Relaxed crystal structures

Rb2Sr(TeO3)2 (R-3m), relaxed in r2SCAN+rVV10:
{"group": "R-3m", "cell": {"a": 6.18, "c": 20.074}, "sites": [["Rb", "6c", 0, 0, 0.1914], ["Sr", "3a", 0, 0, 0], ["Te", "6c", 0, 0, 0.3762], ["O", "18h", 0.1571, 0.8429, 0.5845]]}

RbN3 (R-3m), relaxed in r2SCAN+rVV10:
{"group": "R-3m", "cell": {"a": 4.362, "c": 16.64}, "sites": [["Rb", "3a", 0, 0, 0], ["N", "3b", 0, 0, 0.5], ["N", "6c", 0, 0, 0.4293]]}

RbAl(CO3)2 (R-3m), relaxed in r2SCAN+rVV10:
{"group": "R-3m", "cell": {"a": 4.841, "c": 17.157}, "sites": [["Rb", "3a", 0, 0, 0], ["Al", "3b", 0, 0, 0.5], ["C", "6c", 0, 0, 0.2288], ["O", "18h", 0.1525, 0.8475, 0.2318]]}

RbSc(CO3)2 (R-3m), relaxed in r2SCAN+rVV10:
{"group": "R-3m", "cell": {"a": 5.134, "c": 17.077}, "sites": [["Rb", "3a", 0, 0, 0], ["Sc", "3b", 0, 0, 0.5], ["C", "6c", 0, 0, 0.2365], ["O", "18h", 0.144, 0.856, 0.238]]}

RbV(CO3)2 (R-3m), relaxed in r2SCAN+rVV10:
{"group": "R-3m", "cell": {"a": 5, "c": 17.076}, "sites": [["Rb", "3a", 0, 0, 0], ["V", "3b", 0, 0, 0.5], ["C", "6c", 0, 0, 0.2328], ["O", "18h", 0.1479, 0.8521, 0.2357]]}

RbTi(CO3)2 (R-3m), relaxed in r2SCAN+rVV10:
{"group": "R-3m", "cell": {"a": 5.075, "c": 16.831}, "sites": [["Rb", "3a", 0, 0, 0], ["Ti", "3b", 0, 0, 0.5], ["C", "6c", 0, 0, 0.2335], ["O", "18h", 0.1457, 0.8543, 0.2359]]}

RbIn(CO3)2 (R-3m), relaxed in r2SCAN+rVV10:
{"group": "R-3m", "cell": {"a": 5.13, "c": 17.6}, "sites": [["Rb", "3a", 0, 0, 0], ["In", "3b", 0, 0, 0.5], ["C", "6c", 0, 0, 0.2376], ["O", "18h", 0.1442, 0.8558, 0.2404]]}

RbTi(CO3)2 (P63/mmc), relaxed in r2SCAN+rVV10:
{"group": "P6_3/mmc", "cell": {"a": 5.076, "c": 11.325}, "sites": [["Rb", "2d", "1/3", "2/3", 0.75], ["Ti", "2a", 0, 0, 0], ["C", "4f", "1/3", "2/3", 0.0989], ["O", "12k", 0.1877, 0.3754, 0.1027]]}

RbTi(CO3)2 (P-4n2), relaxed in r2SCAN+rVV10:
{"group": "P-4n2", "cell": {"a": 7.579, "c": 5.024}, "sites": [["Rb", "2a", 0, 0, 0], ["Ti", "2c", 0, 0.5, 0.25], ["C", "4g", 0.3085, 0.8085, 0.25], ["O", "4g", 0.1889, 0.6889, 0.25], ["O", "8i", 0.3707, 0.861, 0.4724]]}
